Relaxed structures from a DFT study of a vacancy of N next to interstitial H in BN (P63/mmc); at the measured lattice

They can include metastable forms, forms that only their symmetry keeps from distorting, and reference structures, such as a clean host or a free molecule. Many lattices were held, and may come from another functional. Learned potentials proposed many of the starting structures, and made any amorphous part.

A supercell with the defect (48 B, 1 H and 47 N atoms, charge -1, net moment 1 μB), relaxed in HSE06:
96
Lattice="7.512 0 6.661 -7.512 0 6.661 0 -8.6741 -6.661" pbc="T T T"
N -1.183 -7.978 -4.999
B 0.057 -7.244 -5.007
N -1.268 -5.043 -1.895
N -0.013 -7.214 -1.759
B -2.516 -5.767 -1.799
B -0.015 -5.768 -1.801
N 1.238 -5.046 -1.757
B -3.769 -7.936 -1.691
B -1.264 -7.936 -1.725
B 1.237 -7.935 -1.695
B 3.743 -7.936 -1.668
N -2.516 -7.213 -1.741
N 2.491 -7.214 -1.683
B 2.488 -5.769 -1.695
N -0.013 -2.879 -1.743
H -0.702 -5.407 0.369
B -1.38 -4.995 1.229
B -2.443 -7.204 1.634
N -2.531 -5.764 1.613
N -1.263 -3.615 1.604
B 0.026 -2.965 1.627
N -6.211 -7.979 1.66
N -3.709 -7.96 1.66
N 3.855 -7.982 1.712
N -1.133 -7.813 1.667
B -4.964 -7.241 1.673
B 5.085 -7.247 1.678
B 0.232 -6.978 1.741
N -5 -5.788 1.704
N 5.061 -5.798 1.661
B 1.186 -5.35 1.73
B -6.24 -5.054 1.677
B -3.762 -5.053 1.7
B 3.792 -5.087 1.694
N 1.223 -3.771 1.661
N -3.752 -3.607 1.7
N 3.787 -3.631 1.666
B 2.484 -2.99 1.661
B -2.489 -2.895 1.703
N -2.456 -1.459 1.721
N 0.047 -1.496 1.656
N 2.529 -1.506 1.654
B -1.193 -0.756 1.678
B 1.294 -0.763 1.656
N 1.354 -7.935 1.772
B 2.617 -7.265 1.752
N 2.578 -5.84 1.757
N 3.745 -5.045 4.928
B -6.274 -3.603 4.936
B 3.743 -3.6 4.938
B 6.247 -3.602 4.859
N 4.996 -2.877 4.919
B -1.262 -7.937 4.997
B 1.239 -7.938 4.997
N -2.516 -7.215 4.999
N -0.012 -7.218 5.02
N 2.493 -7.215 4.991
B -2.515 -5.769 4.993
B -0.01 -5.771 4.981
B 2.491 -5.768 4.971
N -3.769 -5.047 4.988
N -1.263 -5.047 4.996
N 1.243 -5.045 5.012
B -3.769 -3.602 4.988
B -1.263 -3.604 4.993
B 1.24 -3.603 4.992
N -5.02 -2.879 4.979
N -2.516 -2.878 4.994
N -0.012 -2.878 4.996
N 2.493 -2.877 4.982
B -5.021 -1.433 4.99
B -2.516 -1.432 4.989
B -0.013 -1.433 4.988
B 2.491 -1.432 4.989
B 4.996 -1.432 4.964
N -3.768 -0.709 4.992
N -1.264 -0.708 4.976
N 1.24 -0.708 4.99
N 3.744 -0.709 4.99
N 0.034 -5.789 8.311
B -1.215 -5.057 8.31
N -1.222 -3.601 8.307
N 1.269 -3.601 8.34
B -2.474 -2.871 8.313
B 0.024 -2.858 8.328
N -2.445 -1.407 8.313
N 0.042 -1.405 8.345
B -3.724 -0.741 8.317
B -1.177 -0.616 8.327
B 2.523 -2.878 8.361
N 2.548 -1.438 8.378
B 1.304 -0.686 8.386
B 3.814 -0.738 8.381
B -0.013 -1.434 11.628
N -1.264 -0.71 11.641
N 1.24 -0.711 11.656

A supercell with the defect (48 B, 1 H and 47 N atoms, charge -1, net moment 1 μB), relaxed in PBEsol:
96
Lattice="7.512 0 6.661 -7.512 0 6.661 0 -8.6741 -6.661" pbc="T T T"
N -1.17 -7.983 -4.998
B 0.071 -7.249 -5.007
N -1.284 -5.036 -1.933
N -2.532 -7.206 -1.758
N -0.029 -7.206 -1.768
B -2.533 -5.76 -1.826
B -0.032 -5.76 -1.821
N 1.222 -5.039 -1.766
N -0.029 -2.873 -1.758
B -3.784 -7.929 -1.698
B -1.28 -7.929 -1.736
B 1.221 -7.928 -1.693
B 3.727 -7.93 -1.658
N 2.475 -7.207 -1.676
B 2.472 -5.762 -1.693
H -0.676 -5.422 0.298
B -1.33 -5.021 1.207
B -2.428 -7.213 1.635
N -2.5 -5.774 1.595
N -1.236 -3.632 1.584
B 0.043 -2.968 1.626
N -6.195 -7.984 1.664
N -3.692 -7.967 1.666
N 3.863 -7.987 1.722
N -1.116 -7.821 1.684
B 5.097 -7.252 1.68
B -4.947 -7.247 1.676
N -4.978 -5.795 1.705
N 5.071 -5.803 1.659
B -6.221 -5.06 1.677
B -3.735 -5.062 1.691
B 3.802 -5.092 1.699
N 1.239 -3.777 1.677
N -3.731 -3.615 1.688
N 3.802 -3.636 1.674
B 2.5 -2.994 1.673
B -2.466 -2.909 1.692
N -2.438 -1.47 1.723
N 0.064 -1.502 1.658
N 2.544 -1.512 1.664
B -1.178 -0.762 1.679
B 1.309 -0.767 1.663
N 1.356 -7.934 1.783
B 2.625 -7.269 1.764
B 0.224 -6.99 1.761
N 2.578 -5.841 1.767
B 1.192 -5.337 1.751
B 6.23 -3.595 4.832
N 3.729 -5.038 4.911
B -6.289 -3.596 4.926
B 3.727 -3.593 4.927
N 4.98 -2.87 4.903
B -1.278 -7.931 5.006
B 1.223 -7.931 5
N -2.532 -7.208 5.011
N -0.028 -7.211 5.025
N 2.477 -7.208 4.987
B -2.531 -5.762 5.006
B -0.026 -5.764 4.987
B 2.475 -5.761 4.966
N -3.785 -5.04 4.997
N -1.279 -5.04 5.007
N 1.227 -5.038 5.014
B -3.785 -3.595 4.995
B -1.279 -3.596 5.003
B 1.224 -3.596 4.998
N -5.036 -2.872 4.979
N -2.531 -2.871 5.003
N -0.027 -2.87 5.005
N 2.477 -2.87 4.984
B -5.036 -1.426 4.991
B -2.531 -1.425 4.992
B -0.028 -1.425 4.994
B 2.475 -1.425 4.996
B 4.98 -1.426 4.963
N -3.783 -0.702 4.992
N -1.279 -0.701 4.977
N 1.224 -0.7 4.999
N 3.729 -0.702 4.998
N 0.049 -5.796 8.308
B -1.202 -5.064 8.307
N -1.207 -3.608 8.305
N 1.286 -3.608 8.341
B -2.458 -2.878 8.317
B 0.04 -2.866 8.33
N -2.429 -1.413 8.32
B -3.709 -0.749 8.325
B -1.162 -0.626 8.338
B 2.541 -2.885 8.36
N 0.056 -1.413 8.353
N 2.561 -1.443 8.387
B 1.315 -0.691 8.397
B 3.829 -0.746 8.39
B -0.029 -1.428 11.624
N -1.28 -0.704 11.643
N 1.224 -0.704 11.656

A supercell with the defect (48 B, 1 H and 47 N atoms, charge -1, net moment 1 μB), relaxed in RPBE:
96
Lattice="7.512 0 6.661 -7.512 0 6.661 0 -8.6741 -6.661" pbc="T T T"
N -1.178 -7.979 -5.012
B 0.064 -7.245 -5.019
N -1.276 -5.041 -1.944
N -0.02 -7.211 -1.764
B -2.524 -5.765 -1.822
B -0.024 -5.765 -1.823
N 1.231 -5.045 -1.763
N -0.02 -2.878 -1.752
B -3.775 -7.934 -1.683
B -1.271 -7.934 -1.728
B 1.23 -7.933 -1.683
B 3.736 -7.935 -1.651
N -2.523 -7.211 -1.748
N 2.484 -7.213 -1.666
B 2.481 -5.767 -1.687
H -0.697 -5.408 0.303
B -1.342 -5.015 1.203
B -2.436 -7.207 1.642
N -2.507 -5.769 1.604
N 5.063 -5.799 1.636
N -1.244 -3.629 1.592
B 0.035 -2.965 1.633
N -6.203 -7.98 1.662
N -3.701 -7.963 1.672
N 3.856 -7.983 1.704
N -1.124 -7.813 1.688
B -4.955 -7.242 1.677
B 5.089 -7.248 1.661
N -4.986 -5.79 1.705
B -6.229 -5.055 1.665
B -3.743 -5.057 1.694
B 3.792 -5.087 1.684
N 1.229 -3.775 1.683
N -3.74 -3.61 1.689
N 3.793 -3.632 1.665
B 2.49 -2.992 1.674
B -2.474 -2.905 1.695
N -2.446 -1.465 1.721
N 0.055 -1.498 1.66
N 2.536 -1.509 1.668
B -1.186 -0.758 1.675
B 1.301 -0.764 1.665
N 1.348 -7.928 1.777
B 2.617 -7.264 1.75
B 0.22 -6.97 1.764
N 2.57 -5.837 1.758
B 1.175 -5.343 1.754
B 6.239 -3.601 4.834
N 3.738 -5.043 4.922
B -6.281 -3.601 4.933
B 3.736 -3.599 4.937
N 4.989 -2.876 4.911
B -1.27 -7.936 5.007
B 1.231 -7.936 5.011
N -2.523 -7.213 5.008
N -0.019 -7.216 5.026
N 2.486 -7.213 5.003
B -2.522 -5.767 4.997
B -0.017 -5.769 4.979
B 2.484 -5.766 4.977
N -3.776 -5.045 4.997
N -1.27 -5.045 4.989
N 1.236 -5.043 5.016
B -3.776 -3.6 4.998
B -1.271 -3.602 4.994
B 1.233 -3.601 5
N -5.028 -2.877 4.99
N -2.523 -2.876 5.002
N -0.019 -2.876 5.002
N 2.486 -2.875 4.994
B -5.028 -1.431 5.006
B -2.523 -1.43 4.999
B -0.02 -1.43 5
B 2.484 -1.43 5.007
B 4.989 -1.431 4.972
N -3.774 -0.707 5.007
N -1.271 -0.706 4.985
N 1.232 -0.706 5.01
N 3.737 -0.708 5.009
N 6.241 -0.709 4.989
N 0.041 -5.791 8.289
B -1.21 -5.059 8.286
N -1.215 -3.603 8.285
N 1.278 -3.603 8.327
B -2.467 -2.873 8.306
B 0.032 -2.86 8.314
N -2.437 -1.408 8.317
N 0.048 -1.407 8.342
B -3.718 -0.744 8.328
B -1.17 -0.617 8.335
B 2.532 -2.879 8.352
N 2.553 -1.437 8.376
B 1.307 -0.683 8.386
B 3.821 -0.741 8.379
B -0.02 -1.433 11.633
N 1.233 -0.71 11.671

A supercell with the defect (48 B, 1 H and 47 N atoms, charge -1, net moment 1 μB), relaxed in r2SCAN:
96
Lattice="7.512 0 6.661 -7.512 0 6.661 0 -8.6741 -6.661" pbc="T T T"
N -1.177 -7.986 -5.003
B 0.062 -7.252 -5.009
N -1.275 -5.035 -1.929
N -0.019 -7.205 -1.772
B -2.522 -5.758 -1.815
B -0.021 -5.759 -1.825
N 1.232 -5.038 -1.771
N -0.019 -2.871 -1.753
B -3.774 -7.927 -1.69
B -1.269 -7.927 -1.734
B 1.232 -7.926 -1.698
B 3.738 -7.928 -1.663
N -2.522 -7.204 -1.75
N 2.485 -7.206 -1.682
B 2.483 -5.761 -1.698
H -0.701 -5.409 0.326
B -1.369 -5.006 1.196
B -2.438 -7.213 1.636
N -2.519 -5.774 1.595
N -1.254 -3.627 1.588
B 0.032 -2.972 1.628
N -6.205 -7.986 1.663
N -3.704 -7.969 1.666
N 3.86 -7.99 1.707
N -1.131 -7.824 1.683
B 5.09 -7.255 1.67
B -4.959 -7.249 1.675
N -4.991 -5.796 1.704
N 5.066 -5.806 1.651
B -6.233 -5.062 1.674
B -3.752 -5.063 1.693
B 3.796 -5.095 1.69
N 1.228 -3.776 1.676
N -3.744 -3.616 1.696
N 3.792 -3.639 1.669
B 2.49 -2.997 1.671
B -2.481 -2.906 1.696
N -2.449 -1.469 1.719
N 0.053 -1.504 1.661
N 2.535 -1.513 1.664
B -1.188 -0.764 1.677
B 1.299 -0.771 1.663
N 1.359 -7.942 1.776
B 2.622 -7.273 1.751
B 0.23 -6.988 1.764
N 2.58 -5.847 1.757
B 1.188 -5.353 1.752
B 6.241 -3.594 4.841
N 3.739 -5.037 4.926
B -6.279 -3.595 4.927
B 3.738 -3.592 4.938
N 4.99 -2.87 4.913
B -1.268 -7.929 5.01
B 1.233 -7.929 5.012
N -2.522 -7.207 5.007
N -0.018 -7.209 5.04
N 2.487 -7.206 5
B -2.52 -5.761 5.002
B -0.015 -5.763 5.002
B 2.486 -5.76 4.982
N -3.775 -5.039 4.991
N -1.269 -5.039 5.009
N 1.237 -5.037 5.031
B -3.774 -3.593 4.991
B -1.269 -3.595 5
B 1.235 -3.595 5.004
N -5.026 -2.871 4.978
N -2.522 -2.87 4.998
N -0.018 -2.869 5.003
N 2.487 -2.869 4.988
B -5.026 -1.425 4.995
B -2.521 -1.424 4.991
B -0.018 -1.424 4.99
B 2.486 -1.423 4.994
B 4.991 -1.425 4.967
N -3.773 -0.701 4.995
N -1.27 -0.7 4.975
N 1.234 -0.7 4.992
N 3.738 -0.701 4.995
N 0.04 -5.797 8.306
B -1.21 -5.066 8.302
N -1.216 -3.609 8.301
N 1.276 -3.609 8.337
B -2.469 -2.88 8.314
B 0.03 -2.867 8.324
N -2.44 -1.415 8.319
N 0.048 -1.414 8.346
B -3.719 -0.75 8.325
B -1.173 -0.626 8.336
B 2.53 -2.886 8.356
N 2.554 -1.446 8.37
B 1.309 -0.694 8.384
B 3.821 -0.747 8.376
B -0.018 -1.426 11.63
N -1.27 -0.703 11.647
N 1.234 -0.703 11.665
